Relaxed structures: In0.3125Ga0.6875As/In0.6875Al0.3125P on In0.25Ga0.75As(001)

Each layer is strained to the substrate's lattice, and an alloy is one quasirandom cell.

A superlattice of the two layers (Al6As24Ga15In27P24), relaxed in r2SCAN:
96
Lattice="8.1459 0 0 0 8.1459 0 0 0 34.6607" pbc="T T T"
In 0.035 4.082 0.768
Ga 4.036 4.086 0.816
In 0.042 8.134 0.811
In 4.034 8.137 0.829
As 6.027 4.157 2.227
As 6.117 8.057 2.336
As 2.114 4.063 2.357
As 2.033 0.009 2.469
Ga 6.097 6.082 3.72
Ga 2.051 2.058 3.806
In 6.101 2.062 3.76
Ga 2.047 6.086 3.775
As 4.098 6.102 5.142
As 8.12 6.089 5.127
As 0.082 2.044 5.251
As 3.995 2.036 5.268
Ga 4.079 4.106 6.567
Ga 8.14 4.104 6.567
Ga 4.078 8.105 6.571
Ga 8.14 8.105 6.572
As 2.038 4.171 7.895
As 2.047 8.04 7.927
As 6.108 4.073 7.957
As 6.095 8.144 7.989
In 2.053 2.052 9.383
Ga 6.093 2.058 9.376
Ga 2.051 6.084 9.362
Ga 6.096 6.087 9.366
As 0.013 6.089 10.695
As 8.045 2.049 10.816
As 4.061 6.016 10.766
As 4.171 2.139 10.888
Ga 4.078 4.119 12.325
In 0.006 8.101 12.318
In 4.075 8.111 12.305
In 0.005 4.113 12.375
As 5.995 4.195 13.828
As 2.047 0.002 13.912
As 2.157 4.079 13.869
As 6.108 8.033 13.872
Ga 2.086 2.037 15.277
In 6.071 2.043 15.287
Ga 2.079 6.116 15.28
Ga 6.066 6.114 15.324
As 0.01 6.098 16.613
As 0.108 2.05 16.679
As 4.059 6.215 16.742
As 3.974 1.933 16.808
In 0.032 4.091 18.246
In 4.046 4.089 18.237
In 0.028 8.131 18.246
Al 4.046 8.134 18.275
P 6.004 0.013 19.618
P 2.041 4.087 19.749
P 6.11 4.06 19.675
P 2.146 8.129 19.687
In 6.074 6.111 21.126
In 2.075 2.032 21.2
In 6.073 2.035 21.175
In 2.078 6.113 21.226
P 8.139 2.028 22.633
P 8.114 6.12 22.6
P 4.115 6.006 22.719
P 4.083 2.14 22.751
Al 4.097 4.091 24.114
In 8.116 4.092 24.109
In 4.102 8.131 24.101
In 8.114 8.131 24.103
P 2.144 4.178 25.468
P 2.036 8.044 25.529
P 6.107 0.002 25.631
P 5.996 4.074 25.568
In 2.072 2.043 26.862
Al 6.076 2.037 26.866
Al 2.069 6.109 26.858
Al 6.078 6.111 26.863
P 8.145 6.098 28.073
P 8.041 2.047 28.162
P 4.076 6.21 28.184
P 4.182 1.937 28.274
In 4.1 4.095 29.609
In 8.117 4.096 29.618
Al 4.096 8.127 29.617
In 8.118 8.124 29.621
P 2.15 0.007 30.974
P 2.039 4.063 31.044
P 5.989 8.123 31.045
P 6.104 4.092 31.121
In 2.078 2.027 32.525
In 2.077 6.116 32.488
In 6.064 2.026 32.557
In 6.062 6.119 32.598
P 0.011 2.012 33.974
P 0.037 6.132 33.957
P 4.057 2.131 34.114
P 4.024 6.016 34.098
